Relaxed surfaces of B2O3 (R-3c)

Miller indices refer to the conventional cell with roughly a = 4.3 Å, c = 18.0 Å. A slab's termination, or an adsorbate's site, needn't be the most stable one. Unless it was free, the lattice is the bulk crystal's, which may come from another functional.

A (0001) slab (12 B and 18 O atoms), relaxed in r2SCAN:
30
Lattice="4.3635 0 0 -2.1817 3.7789 0 0 0 28.6708" pbc="T T F"
B 0 0 6.592
O -0.528 1.259 6.598
B 0 2.519 6.611
O 1.355 2.692 6.598
O -0.827 3.606 6.598
B 0 0 9.714
O 3.008 0.171 9.695
O 0.826 1.088 9.695
B 2.182 1.26 9.676
O 2.711 2.519 9.695
O 1.652 0 12.788
B 2.182 1.26 12.807
O -0.826 1.431 12.788
O 1.356 2.348 12.788
B 0 2.519 12.769
B 0 0 15.864
O 0.529 1.26 15.882
B 0 2.519 15.901
O -1.356 2.691 15.882
O 0.826 3.607 15.882
B 0 0 18.995
O 1.356 0.171 18.976
O 3.537 1.088 18.976
B 2.182 1.26 18.956
O 1.652 2.519 18.976
O 2.709 0 22.073
B 2.182 1.26 22.079
O 0.827 1.432 22.073
O 3.008 2.346 22.073
B 0 2.519 22.06
